Relaxed structures: Pnma ZrPtGe(100) on I-42m Ag2ZnSnS4(110)

3 cells of ZrPtGe(100) on 2 of Ag2ZnSnS4(110), with [001] along [1-10]; the film is strained by +1.8% and +0.3% in the plane and −0.9% along its normal. The learned potential PET-MAD placed the film on the substrate, for up to three pairs of terminations. DFT then relaxed up to 6 Å on each side of the interface, with the rest of the substrate held and the rest of the film rigid, and the same atoms of each slab alone.

The interface (24 Ag, 24 Ge, 24 Pt, 48 S, 12 Sn, 12 Zn and 24 Zr atoms), relaxed in r2SCAN+rVV10:
168
Lattice="4.1291 6.5093 0 -10.2614 6.5093 0 0 0 50.4" pbc="T T F"
S -2.106 5.607 7.302
S -5.172 12.116 7.302
Ag -7.15 5.733 8.161
Ag 0.045 5.733 8.161
S -0.127 2.399 9.152
S -3.194 8.908 9.152
Sn -10.139 6.487 9.292
Sn -2.944 6.487 9.292
S -5.221 5.526 9.483
S 1.974 5.526 9.483
Zn 1.781 3.29 9.921
Zn -1.285 9.799 9.921
Ag -1.337 3.268 11.18
Ag -4.404 9.777 11.18
Ag -6.733 6.434 11.349
Ag 0.463 6.434 11.349
S -3.872 2.481 11.371
S -1.947 5.736 11.408
S -6.938 8.99 11.371
S -5.013 12.245 11.408
Zn 0 0 13.298
S -0.175 2.336 13.298
Sn -5.131 3.255 13.298
Sn 2.065 3.255 13.298
S -5.254 5.672 13.298
S 1.942 5.672 13.298
Zn -3.066 6.509 13.298
S -3.241 8.845 13.298
Ag -1.533 3.255 15.225
S -9.08 5.76 15.177
S -1.885 5.76 15.177
Ag -6.664 6.509 15.225
Ag 0.531 6.509 15.225
Ag -4.599 9.764 15.225
S -3.949 2.505 15.274
S -7.016 9.015 15.274
Sn 0 0 17.152
S -0.123 2.417 17.152
Zn -5.131 3.255 17.152
Zn 2.065 3.255 17.152
S -5.306 5.59 17.152
S 1.89 5.59 17.152
Sn -3.066 6.509 17.152
S -3.189 8.927 17.152
S -3.949 2.505 19.031
S -7.016 9.015 19.031
Ag -1.533 3.255 19.079
S -9.08 5.76 19.128
S -1.885 5.76 19.128
Ag -6.664 6.509 19.079
Ag 0.531 6.509 19.079
Ag -4.599 9.764 19.079
Zn 0 0 21.007
S -0.175 2.336 21.007
Sn -5.131 3.255 21.007
Sn 2.065 3.255 21.007
S -5.254 5.672 21.007
S 1.942 5.672 21.007
Zn -3.066 6.509 21.007
S -3.241 8.845 21.007
Ag -1.533 3.255 22.934
S -9.08 5.76 22.885
S -1.885 5.76 22.885
Ag -6.664 6.509 22.934
Ag 0.531 6.509 22.934
Ag -4.599 9.764 22.934
S -3.949 2.505 22.982
S -7.016 9.015 22.982
Sn 0 0 24.861
S -0.123 2.417 24.861
Zn -5.131 3.255 24.861
Zn 2.065 3.255 24.861
S -5.306 5.59 24.861
S 1.89 5.59 24.861
Sn -3.066 6.509 24.861
S -3.189 8.927 24.861
S -3.705 2.599 26.576
S -8.762 5.658 26.551
Ag -6.285 6.969 26.699
Ag -5.041 9.653 26.701
S -1.66 5.936 26.761
Ag 1.36 6.792 26.971
S -7.603 9.21 26.962
Ag -0.612 3.391 27.161
Sn -1.802 8.411 27.768
Zn -9.017 7.552 27.907
Ag -3.034 3.646 28.743
S -4.722 7.659 28.696
S 3.143 6.964 28.776
S -6.581 5.038 29.494
Zn -3.958 5.755 29.554
Ag -4.528 9.904 29.65
Sn -7.027 11.068 29.714
S -0.645 3.47 29.819
S -7.879 7.899 29.944
S -0.243 7.89 29.982
Zr -1.952 1.438 30.988
Zr -5.26 3.638 31.075
Zr -8.726 5.859 31.106
Zr -5.669 7.253 31.194
Zr -1.994 5.029 31.421
Zr 1.276 3.046 31.461
Pt 2.889 5.407 32.311
Pt -0.556 7.527 32.372
Pt -3.867 9.767 32.402
Ge -3.072 7.417 32.595
Ge -6.348 9.639 32.754
Ge 0.092 0.955 32.885
Ge -3.294 3.086 32.944
Ge -6.712 5.342 32.949
Ge 0.462 5.317 32.865
Pt -4.283 5.36 33.534
Pt -0.855 3.229 33.561
Pt -7.705 7.624 33.573
Zr 1.706 7.276 34.417
Zr -1.725 9.408 34.359
Zr -5.138 11.64 34.391
Zr 1.914 3.793 34.745
Zr -1.563 6.002 34.688
Zr -4.936 8.095 34.689
Pt 0.334 1.331 35.484
Pt -3.096 3.484 35.506
Pt -6.516 5.644 35.496
Ge -0.634 3.599 36.149
Ge -4.054 5.755 36.138
Ge -7.461 7.923 36.154
Ge -3.698 10.092 36.231
Ge 3.156 5.78 36.255
Ge -0.276 7.934 36.256
Pt 0.671 5.644 36.87
Pt -2.75 7.814 36.87
Pt -6.17 9.984 36.87
Zr -1.883 1.612 37.666
Zr -5.303 3.781 37.666
Zr -8.724 5.951 37.666
Zr 1.349 2.925 38.011
Zr -2.071 5.095 38.011
Zr -5.492 7.264 38.011
Pt 2.927 5.414 38.817
Pt -0.494 7.584 38.817
Pt -3.914 9.753 38.817
Ge 0.468 5.32 39.439
Ge -2.952 7.489 39.439
Ge -6.373 9.659 39.439
Ge 0.099 0.955 39.489
Ge -3.322 3.125 39.489
Ge -6.742 5.295 39.489
Pt -0.838 3.259 40.148
Pt -4.258 5.429 40.148
Pt -7.679 7.599 40.148
Zr 1.752 7.343 41.061
Zr -1.669 9.513 41.061
Zr -5.089 11.682 41.061
Zr 1.848 3.714 41.392
Zr -1.572 5.883 41.392
Zr -4.993 8.053 41.392
Pt 0.316 1.302 41.95
Pt -3.104 3.472 41.95
Pt -6.525 5.641 41.95
Ge -0.687 3.497 42.822
Ge -4.108 5.667 42.822
Ge -7.528 7.837 42.822
Pt 0.708 5.699 42.985
Pt -2.713 7.868 42.985
Pt -6.133 10.038 42.985
Ge 3.229 5.891 43.117
Ge -0.191 8.06 43.117
Ge -3.611 10.23 43.117

The strained slab of Pnma ZrPtGe(100) alone (24 Ge, 24 Pt and 24 Zr atoms), relaxed in r2SCAN+rVV10:
72
Lattice="4.1291 6.5093 0 -10.2614 6.5093 0 0 0 25.6" pbc="T T F"
Zr -5.48 3.479 6.859
Zr 2.058 7.798 6.868
Zr -4.782 12.143 6.865
Zr 1.41 2.988 7.149
Zr -2.028 5.172 7.135
Zr -5.422 7.326 7.13
Pt 2.937 5.402 7.757
Pt -0.483 7.584 7.754
Pt -3.894 9.752 7.753
Ge 0.471 5.31 8.211
Ge -2.944 7.48 8.225
Ge -6.356 9.641 8.214
Ge 0.13 0.978 8.486
Ge -3.288 3.157 8.485
Ge -6.704 5.328 8.485
Pt -0.839 3.232 9.129
Pt -7.68 7.572 9.136
Pt -4.26 5.402 9.152
Zr 1.725 7.277 9.942
Zr -1.693 9.449 9.944
Zr -5.114 11.616 9.942
Zr 1.921 3.803 10.247
Zr -1.499 5.969 10.248
Zr -4.923 8.139 10.249
Pt 0.337 1.303 11.072
Pt -3.082 3.471 11.074
Pt -6.506 5.642 11.075
Ge -0.614 3.585 11.693
Ge -4.034 5.755 11.7
Ge -7.455 7.925 11.695
Ge 3.158 5.754 11.8
Ge -0.263 7.923 11.8
Ge -3.683 10.093 11.8
Pt 0.683 5.636 12.424
Pt -2.737 7.806 12.424
Pt -6.158 9.976 12.424
Zr -1.87 1.604 13.22
Zr -5.29 3.773 13.22
Zr -8.711 5.943 13.22
Zr 1.362 2.917 13.565
Zr -2.059 5.087 13.565
Zr -5.479 7.256 13.565
Pt 2.939 5.406 14.371
Pt -0.481 7.576 14.371
Pt -3.902 9.745 14.371
Ge 0.112 0.947 15.043
Ge -3.309 3.117 15.043
Ge -6.729 5.287 15.043
Ge 0.481 5.312 14.993
Ge -2.94 7.481 14.993
Ge -6.36 9.651 14.993
Pt -0.825 3.251 15.702
Pt -4.245 5.421 15.702
Pt -7.666 7.591 15.702
Zr 1.765 7.335 16.615
Zr -1.656 9.505 16.615
Zr -5.076 11.675 16.615
Zr 1.861 3.706 16.946
Zr -1.559 5.875 16.946
Zr -4.98 8.045 16.946
Pt 0.329 1.294 17.505
Pt -3.091 3.464 17.505
Pt -6.512 5.633 17.505
Ge -0.674 3.49 18.377
Ge -4.095 5.659 18.377
Ge -7.515 7.829 18.377
Pt 0.721 5.691 18.539
Pt -2.7 7.861 18.539
Pt -6.12 10.03 18.539
Ge 3.242 5.883 18.672
Ge -0.178 8.053 18.672
Ge -3.599 10.222 18.672

The interface (24 Ag, 24 Ge, 24 Pt, 48 S, 12 Sn, 12 Zn and 24 Zr atoms), relaxed in r2SCAN+rVV10:
168
Lattice="4.1291 6.5093 0 -10.2614 6.5093 0 0 0 50.4" pbc="T T F"
S -2.106 5.607 7.179
S -5.172 12.116 7.179
Ag -7.15 5.733 8.038
Ag 0.045 5.733 8.038
S -0.127 2.399 9.029
S -3.194 8.908 9.029
Sn -10.139 6.487 9.169
Sn -2.944 6.487 9.169
S -5.221 5.526 9.36
S 1.974 5.526 9.36
Zn 1.781 3.29 9.798
Zn -1.285 9.799 9.798
Ag -1.337 3.268 11.057
Ag -4.404 9.777 11.057
S -3.872 2.481 11.248
Ag -6.733 6.434 11.226
Ag 0.463 6.434 11.226
S -6.938 8.99 11.248
S -1.947 5.736 11.285
S -5.013 12.245 11.285
Zn 0 0 13.175
S -0.175 2.336 13.175
Sn -5.131 3.255 13.175
Sn 2.065 3.255 13.175
S -5.254 5.672 13.175
S 1.942 5.672 13.175
Zn -3.066 6.509 13.175
S -3.241 8.845 13.175
Ag -1.533 3.255 15.102
S -9.08 5.76 15.054
S -1.885 5.76 15.054
Ag -6.664 6.509 15.102
Ag 0.531 6.509 15.102
Ag -4.599 9.764 15.102
S -3.949 2.505 15.151
S -7.016 9.015 15.151
Sn 0 0 17.029
S -0.123 2.417 17.029
Zn -5.131 3.255 17.029
Zn 2.065 3.255 17.029
S -5.306 5.59 17.029
S 1.89 5.59 17.029
Sn -3.066 6.509 17.029
S -3.189 8.927 17.029
S -3.949 2.505 18.908
S -7.016 9.015 18.908
Ag -1.533 3.255 18.957
S -9.08 5.76 19.005
S -1.885 5.76 19.005
Ag -6.664 6.509 18.957
Ag 0.531 6.509 18.957
Ag -4.599 9.764 18.957
Zn 0 0 20.884
S -0.175 2.336 20.884
Sn -5.131 3.255 20.884
Sn 2.065 3.255 20.884
S -5.254 5.672 20.884
S 1.942 5.672 20.884
Zn -3.066 6.509 20.884
S -3.241 8.845 20.884
Ag -1.533 3.255 22.811
S -9.08 5.76 22.762
S -1.885 5.76 22.762
Ag -6.664 6.509 22.811
Ag 0.531 6.509 22.811
Ag -4.599 9.764 22.811
S -3.949 2.505 22.859
S -7.016 9.015 22.859
Sn 0 0 24.738
S -0.123 2.417 24.738
Zn -5.131 3.255 24.738
Zn 2.065 3.255 24.738
S -5.306 5.59 24.738
S 1.89 5.59 24.738
Sn -3.066 6.509 24.738
S -3.189 8.927 24.738
S -6.858 8.701 26.298
S -1.58 5.596 26.428
Ag 0.742 6.87 26.549
S -4.029 2.734 26.631
Ag -4.582 9.913 26.616
Ag -6.702 6.109 26.723
S -5.188 12.297 26.842
Ag -1.436 2.942 26.861
S 1.531 4.871 28.24
Zn -2.086 6.555 28.444
S -3.574 8.345 28.434
Sn -7.548 9.231 28.569
Sn -1.379 9.602 28.644
Zn 3.569 5.734 28.886
S -0.565 1.724 28.98
S -7.127 6.155 29.26
S 0.03 7.576 29.41
S -3.178 4.846 29.498
Ag -5.028 9.826 29.826
Zr -8.934 7.394 30.546
Zr -2.226 2.811 30.563
Ag 1.08 4.534 30.675
Zr -5.419 5.18 30.726
Pt -6.389 11.499 31.46
Pt 0.408 7.068 31.755
Pt -2.993 9.325 31.842
Ge -4.254 7.19 32.141
Ge -7.659 9.324 32.132
Ge -3.995 11.569 32.14
Ge -1.032 4.972 32.175
Ge 2.883 7.125 32.166
Ge -0.513 9.365 32.16
Pt 0.055 2.689 32.778
Pt -6.749 7.066 32.874
Pt -3.387 4.886 33.028
Zr 1.603 5.142 33.617
Zr -1.801 7.307 33.637
Zr -5.25 9.52 33.613
Zr -2.675 2.146 34.039
Zr -6.138 4.36 34.033
Zr -9.543 6.5 34.002
Pt -1.117 4.612 34.814
Pt -4.57 6.823 34.803
Pt -7.989 8.969 34.771
Ge -0.168 2.353 35.447
Ge -3.606 4.517 35.494
Ge -7.029 6.703 35.459
Ge 0.168 6.676 35.536
Ge -3.254 8.857 35.519
Ge -6.674 11.022 35.513
Pt 2.638 6.8 36.171
Pt -0.782 8.97 36.171
Pt -4.203 11.14 36.171
Zr 1.069 4.319 36.968
Zr -2.351 6.489 36.968
Zr -5.772 8.659 36.968
Zr -2.162 3.006 37.312
Zr -5.583 5.175 37.312
Zr -9.003 7.345 37.312
Pt 0.39 7.038 38.104
Pt -3.03 9.208 38.104
Pt -6.451 11.378 38.104
Ge 2.855 7.142 38.733
Ge -0.565 9.311 38.733
Ge -3.986 11.481 38.733
Ge -0.918 4.973 38.806
Ge -4.338 7.143 38.806
Ge -7.759 9.312 38.806
Pt 0.04 2.703 39.473
Pt -3.381 4.872 39.473
Pt -6.801 7.042 39.473
Zr 1.568 5.114 40.269
Zr -1.852 7.284 40.269
Zr -5.273 9.454 40.269
Zr -2.66 2.231 40.638
Zr -6.08 4.401 40.638
Zr -9.501 6.57 40.638
Pt -1.156 4.603 41.362
Pt -4.576 6.773 41.362
Pt -7.997 8.943 41.362
Ge -0.217 2.3 42.228
Ge -3.638 4.47 42.228
Ge -7.058 6.639 42.228
Pt 2.608 6.754 42.252
Pt -0.813 8.923 42.252
Pt -4.234 11.093 42.252
Ge 0.164 6.679 42.509
Ge -3.256 8.849 42.509
Ge -6.676 11.019 42.509
Zr 1.069 4.326 43.273
Zr -2.351 6.496 43.273
Zr -5.772 8.665 43.273

The strained slab of Pnma ZrPtGe(100) alone (24 Ge, 24 Pt and 24 Zr atoms), relaxed in r2SCAN+rVV10:
72
Lattice="4.1291 6.5093 0 -10.2614 6.5093 0 0 0 25.6" pbc="T T F"
Zr -2.242 2.952 6.691
Zr -5.663 5.122 6.691
Zr -9.083 7.292 6.691
Ge 2.768 7.069 7.416
Ge -0.653 9.24 7.417
Ge -4.074 11.409 7.415
Ge -0.959 4.976 7.726
Pt 0.347 7.034 7.706
Ge -4.379 7.146 7.726
Pt -3.074 9.204 7.706
Ge -7.799 9.316 7.726
Pt -6.494 11.374 7.706
Pt -0.032 2.656 8.515
Pt -3.453 4.825 8.515
Pt -6.873 6.995 8.515
Zr 1.477 5.035 9.307
Zr -1.944 7.205 9.307
Zr -5.364 9.374 9.307
Zr -2.769 2.123 9.681
Zr -6.189 4.292 9.681
Zr -9.61 6.462 9.681
Pt -1.231 4.546 10.476
Pt -4.651 6.716 10.476
Pt -8.072 8.886 10.476
Ge -0.263 2.291 11.12
Ge -3.683 4.46 11.12
Ge -7.104 6.63 11.12
Ge 0.087 6.626 11.199
Ge -3.334 8.796 11.199
Ge -6.754 10.965 11.199
Pt 2.557 6.742 11.833
Pt -0.864 8.912 11.833
Pt -4.284 11.082 11.833
Zr 0.988 4.261 12.63
Zr -2.433 6.431 12.63
Zr -5.853 8.601 12.63
Zr -2.243 2.948 12.974
Zr -5.664 5.117 12.974
Zr -9.084 7.287 12.974
Pt 0.309 6.98 13.766
Pt -3.112 9.15 13.766
Pt -6.532 11.32 13.766
Ge 2.774 7.084 14.395
Ge -0.647 9.253 14.395
Ge -4.067 11.423 14.395
Ge -0.999 4.915 14.468
Ge -4.42 7.085 14.468
Ge -7.84 9.255 14.468
Pt -0.042 2.645 15.135
Pt -3.462 4.815 15.135
Pt -6.883 6.984 15.135
Zr 1.487 5.056 15.931
Zr -1.934 7.226 15.931
Zr -5.354 9.396 15.931
Zr -2.741 2.173 16.3
Zr -6.161 4.343 16.3
Zr -9.582 6.512 16.3
Pt -1.237 4.545 17.024
Pt -4.658 6.715 17.024
Pt -8.078 8.885 17.024
Ge -0.299 2.242 17.89
Ge -3.719 4.412 17.89
Ge -7.14 6.581 17.89
Pt 2.526 6.696 17.914
Pt -0.894 8.865 17.914
Pt -4.315 11.035 17.914
Ge 0.083 6.621 18.171
Ge -3.337 8.791 18.171
Ge -6.758 10.961 18.171
Zr 0.988 4.268 18.935
Zr -2.433 6.438 18.935
Zr -5.853 8.607 18.935
